Relaxed crystal structures

NiCr3O6 (R-3m), relaxed in r2SCAN+U:
{"group": "R-3m", "cell": {"a": 2.932, "c": 42.393}, "sites": [["Ni", "3a", 0, 0, 0], ["Cr", "3b", 0, 0, 0.5], ["Cr", "6c", 0, 0, 0.0615], ["O", "6c", 0, 0, 0.1883], ["O", "6c", 0, 0, 0.3038], ["O", "6c", 0, 0, 0.4146]]}

NiCr3O6 (P21), relaxed in r2SCAN+U:
{"group": "P2_1", "cell": {"a": 5.134, "b": 8.991, "c": 8.762, "beta": 92.42}, "sites": [["Ni", "2a", 0.1659, 0, 0.017], ["Ni", "2a", 0.3301, 0.5038, 0.5301], ["Cr", "2a", 0.1512, 0.9929, 0.6568], ["Cr", "2a", 0.1806, 0.2153, 0.3274], ["Cr", "2a", 0.1998, 0.8337, 0.3697], ["Cr", "2a", 0.3019, 0.3049, 0.8498], ["Cr", "2a", 0.3248, 0.7164, 0.8443], ["Cr", "2a", 0.3315, 0.5024, 0.1649], ["O", "2a", 0.0078, 0.3747, 0.178], ["O", "2a", 0.0218, 0.8681, 0.1796], ["O", "2a", 0.0475, 0.3566, 0.4781], ["O", "2a", 0.1551, 0.6263, 0.6867], ["O", "2a", 0.1769, 0.6154, 0.3412], ["O", "2a", 0.178, 0.6145, 0.0001], ["O", "2a", 0.2932, 0.0549, 0.4626], ["O", "2a", 0.3254, 0.1057, 0.833], ["O", "2a", 0.3567, 0.1209, 0.1669], ["O", "2a", 0.4516, 0.3504, 0.6841], ["O", "2a", 0.4832, 0.8631, 0.6861], ["O", "2a", 0.4992, 0.8689, 0.9862]]}

NiCr3O6 (R-3), relaxed in r2SCAN+U:
{"group": "R-3", "cell": {"a": 4.958, "c": 27.21}, "sites": [["Ni", "6c", 0, 0, 0.3229], ["Cr", "6c", 0, 0, 0.0746], ["Cr", "6c", 0, 0, 0.174], ["Cr", "6c", 0, 0, 0.4225], ["O", "18f", 0.696, -0.0012, 0.1251], ["O", "18f", 0.3196, 0.0166, 0.3772]]}

NiCr3O6 (I41/amd), relaxed in r2SCAN+U:
{"group": "I4_1/amd", "origin": 2, "cell": {"a": 5.928, "c": 24.562}, "sites": [["Ni", "8e", 0, 0.25, 0.2045], ["Cr", "8c", 0, 0, 0], ["Cr", "16h", 0, -0.001, 0.3326], ["O", "16h", 0, -0.0228, 0.2515], ["O", "16h", 0, 0.0414, 0.0758], ["O", "16h", 0, 0.0306, 0.4137]]}

NiCr3O6 (C2/m), relaxed in r2SCAN+U:
{"group": "C2/m", "cell": {"a": 5.066, "b": 8.734, "c": 5.001, "beta": 109.34}, "sites": [["Ni", "2c", 0, 0, 0.5], ["Cr", "2b", 0, 0.5, 0], ["Cr", "4g", 0, 0.1713, 0], ["O", "4i", 0.2225, 0, 0.2105], ["O", "8j", 0.2438, 0.3393, 0.2153]]}

NiCr3O6 (Ia-3), relaxed in r2SCAN+U:
{"group": "Ia-3", "cell": {"a": 9.235}, "sites": [["Ni", "8b", 0.25, 0.25, 0.25], ["Cr", "24d", 0.9599, 0, 0.25], ["O", "48e", 0.3948, 0.1542, 0.3874]]}

NiCr3O6 (P-1), relaxed in r2SCAN+U:
{"group": "P-1", "cell": {"a": 4.925, "b": 4.953, "c": 42.738, "alpha": 90.74, "beta": 116.77, "gamma": 119.47}, "sites": [["Ni", "2i", 0.7998, 0.6479, 0.0545], ["Ni", "2i", 0.2145, 0.3491, 0.0701], ["Ni", "2i", 0.8166, 0.6463, 0.1794], ["Ni", "2i", 0.224, 0.3464, 0.1943], ["Cr", "2i", 0.1985, 0.8402, 0.0056], ["Cr", "2i", 0.8151, 0.1558, 0.119], ["Cr", "2i", 0.212, 0.8364, 0.1302], ["Cr", "2i", 0.8206, 0.1495, 0.243], ["Cr", "2i", 0.2149, 0.8395, 0.2545], ["Cr", "2i", 0.8236, 0.6502, 0.3067], ["Cr", "2i", 0.2121, 0.3438, 0.3174], ["Cr", "2i", 0.8175, 0.1505, 0.3695], ["Cr", "2i", 0.2062, 0.8446, 0.38], ["Cr", "2i", 0.8122, 0.652, 0.4321], ["Cr", "2i", 0.1997, 0.3456, 0.4426], ["Cr", "2i", 0.8056, 0.1528, 0.4948], ["O", "2i", 0.0149, 0.9506, 0.0295], ["O", "2i", 0.2982, 0.5675, 0.0283], ["O", "2i", 0.6883, 0.226, 0.0301], ["O", "2i", 0.3256, 0.7704, 0.0944], ["O", "2i", -0.0012, 0.0458, 0.0952], ["O", "2i", 0.716, 0.4292, 0.0964], ["O", "2i", 0.0289, 0.9485, 0.1542], ["O", "2i", 0.313, 0.5639, 0.153], ["O", "2i", 0.7024, 0.223, 0.1549], ["O", "2i", 0.3392, 0.762, 0.2192], ["O", "2i", 0.0062, 0.0476, 0.22], ["O", "2i", 0.724, 0.4255, 0.2213], ["O", "2i", 0.0134, 0.9411, 0.2807], ["O", "2i", 0.3259, 0.55, 0.2809], ["O", "2i", 0.7146, 0.2438, 0.2809], ["O", "2i", 0.3227, 0.7483, 0.3434], ["O", "2i", 0.0141, 0.0523, 0.3433], ["O", "2i", 0.7107, 0.4419, 0.3434], ["O", "2i", 0.0088, 0.942, 0.4061], ["O", "2i", 0.3134, 0.5529, 0.406], ["O", "2i", 0.7011, 0.248, 0.406], ["O", "2i", 0.3108, 0.7496, 0.4687], ["O", "2i", 0.0029, 0.0554, 0.4686], ["O", "2i", 0.6986, 0.4447, 0.4687]]}

NiCr3O6 (P-1), relaxed in r2SCAN+U:
{"group": "P-1", "cell": {"a": 5.349, "b": 4.951, "c": 7.33, "alpha": 90.31, "beta": 95.86, "gamma": 90.49}, "sites": [["Ni", "2i", 0.0421, 0.751, 0.1002], ["Cr", "2i", 0.5571, 0.2517, 0.5997], ["Cr", "2i", 0.4418, 0.7454, 0.9019], ["Cr", "2i", 0.9472, 0.2477, 0.4023], ["O", "2i", 0.2678, 0.0564, 0.0042], ["O", "2i", 0.4144, 0.5857, 0.1526], ["O", "2i", 0.1042, 0.613, 0.8435], ["O", "2i", 0.7491, 0.5557, 0.4995], ["O", "2i", 0.9015, 0.098, 0.648], ["O", "2i", 0.5951, 0.0996, 0.3464]]}

NiCr3O6 (P-1), relaxed in r2SCAN+U:
{"group": "P-1", "cell": {"a": 4.933, "b": 4.955, "c": 10.757, "alpha": 90.6, "beta": 117.34, "gamma": 119.47}, "sites": [["Ni", "2i", 0.2046, 0.3478, 0.0336], ["Cr", "2i", 0.7986, 0.1462, 0.2248], ["Cr", "2i", 0.1868, 0.8393, 0.2679], ["Cr", "2i", 0.8042, 0.6515, 0.4781], ["O", "2i", 0.3148, 0.7629, 0.1296], ["O", "2i", 0.9753, 0.0411, 0.1285], ["O", "2i", 0.7047, 0.428, 0.1431], ["O", "2i", 0.9974, 0.9457, 0.3756], ["O", "2i", 0.3042, 0.5522, 0.375], ["O", "2i", 0.6912, 0.2421, 0.3759]]}
